Relaxed crystal structures

Ru3Sn7 (Im-3m), relaxed in PBE:
{"group": "Im-3m", "cell": {"a": 9.473}, "sites": [["Ru", "12e", 0.3453, 0, 0], ["Sn", "12d", 0.25, 0, 0.5], ["Sn", "16f", 0.1608, 0.1608, 0.1608]]}

Ir3Ge7 (Im-3m), relaxed in PBE:
{"group": "Im-3m", "cell": {"a": 8.786}, "sites": [["Ir", "12e", 0.34, 0, 0], ["Ge", "12d", 0.25, 0, 0.5], ["Ge", "16f", 0.1673, 0.1673, 0.1673]]}

Re3As7 (Im-3m), relaxed in PBE:
{"group": "Im-3m", "cell": {"a": 8.85}, "sites": [["Re", "12e", 0.3404, 0, 0], ["As", "12d", 0.25, 0, 0.5], ["As", "16f", 0.1659, 0.1659, 0.1659]]}

Os3Sn7 (Im-3m), relaxed in PBE:
{"group": "Im-3m", "cell": {"a": 9.504}, "sites": [["Os", "12e", 0.3442, 0, 0], ["Sn", "12d", 0.25, 0, 0.5], ["Sn", "16f", 0.1608, 0.1608, 0.1608]]}

Os3Ge7 (Im-3m), relaxed in PBE:
{"group": "Im-3m", "cell": {"a": 8.798}, "sites": [["Os", "12e", 0.341, 0, 0], ["Ge", "12d", 0.25, 0, 0.5], ["Ge", "16f", 0.1605, 0.1605, 0.1605]]}

Ir3Al3Ge4 (Im-3m), relaxed in PBE:
{"group": "Im-3m", "cell": {"a": 8.77}, "sites": [["Ir", "12e", 0.3412, 0, 0], ["Al", "12d", 0.25, 0, 0.5], ["Ge", "16f", 0.1643, 0.1643, 0.1643]]}

Ir3Ge4Si3 (Im-3m), relaxed in PBE:
{"group": "Im-3m", "cell": {"a": 8.648}, "sites": [["Ir", "12e", 0.3446, 0, 0], ["Si", "12d", 0.25, 0, 0.5], ["Ge", "16f", 0.1679, 0.1679, 0.1679]]}

Pt3Ga7 (Im-3m), relaxed in PBE:
{"group": "Im-3m", "cell": {"a": 8.898}, "sites": [["Pt", "12e", 0.341, 0, 0], ["Ga", "12d", 0.25, 0, 0.5], ["Ga", "16f", 0.1644, 0.1644, 0.1644]]}

Ir3Al4Si3 (Im-3m), relaxed in PBE:
{"group": "Im-3m", "cell": {"a": 8.645}, "sites": [["Ir", "12e", 0.3458, 0, 0], ["Si", "12d", 0.25, 0, 0.5], ["Al", "16f", 0.1566, 0.1566, 0.1566]]}

Ir3Al3Si4 (Im-3m), relaxed in PBE:
{"group": "Im-3m", "cell": {"a": 8.546}, "sites": [["Ir", "12e", 0.3326, 0, 0], ["Al", "12d", 0.25, 0, 0.5], ["Si", "16f", 0.1643, 0.1643, 0.1643]]}

Sc3Ir3Si4 (Im-3m), relaxed in PBE:
{"group": "Im-3m", "cell": {"a": 8.856}, "sites": [["Ir", "12e", 0.2962, 0, 0], ["Sc", "12d", 0.25, 0, 0.5], ["Si", "16f", 0.1747, 0.1747, 0.1747]]}

Ir3In3Si4 (Im-3m), relaxed in PBE:
{"group": "Im-3m", "cell": {"a": 8.921}, "sites": [["Ir", "12e", 0.3162, 0, 0], ["In", "12d", 0.25, 0, 0.5], ["Si", "16f", 0.1593, 0.1593, 0.1593]]}

Os3Sn3Si4 (Im-3m), relaxed in PBE:
{"group": "Im-3m", "cell": {"a": 8.967}, "sites": [["Os", "12e", 0.3237, 0, 0], ["Sn", "12d", 0.25, 0, 0.5], ["Si", "16f", 0.1518, 0.1518, 0.1518]]}

Re3Si4As3 (Im-3m), relaxed in PBE:
{"group": "Im-3m", "cell": {"a": 8.735}, "sites": [["Re", "12e", 0.3376, 0, 0], ["As", "12d", 0.25, 0, 0.5], ["Si", "16f", 0.1507, 0.1507, 0.1507]]}

Pt3Al3Si4 (Im-3m), relaxed in PBE:
{"group": "Im-3m", "cell": {"a": 8.621}, "sites": [["Pt", "12e", 0.3281, 0, 0], ["Al", "12d", 0.25, 0, 0.5], ["Si", "16f", 0.171, 0.171, 0.171]]}

Ir3Sn7 (Im-3m), relaxed in PBE:
{"group": "Im-3m", "cell": {"a": 9.513}, "sites": [["Ir", "12e", 0.3423, 0, 0], ["Sn", "12d", 0.25, 0, 0.5], ["Sn", "16f", 0.1648, 0.1648, 0.1648]]}

Ir3Sn3Si4 (Im-3m), relaxed in PBE:
{"group": "Im-3m", "cell": {"a": 8.901}, "sites": [["Ir", "12e", 0.319, 0, 0], ["Sn", "12d", 0.25, 0, 0.5], ["Si", "16f", 0.166, 0.166, 0.166]]}

Os3Al3Si4 (Im-3m), relaxed in PBE:
{"group": "Im-3m", "cell": {"a": 8.626}, "sites": [["Os", "12e", 0.334, 0, 0], ["Al", "12d", 0.25, 0, 0.5], ["Si", "16f", 0.1538, 0.1538, 0.1538]]}
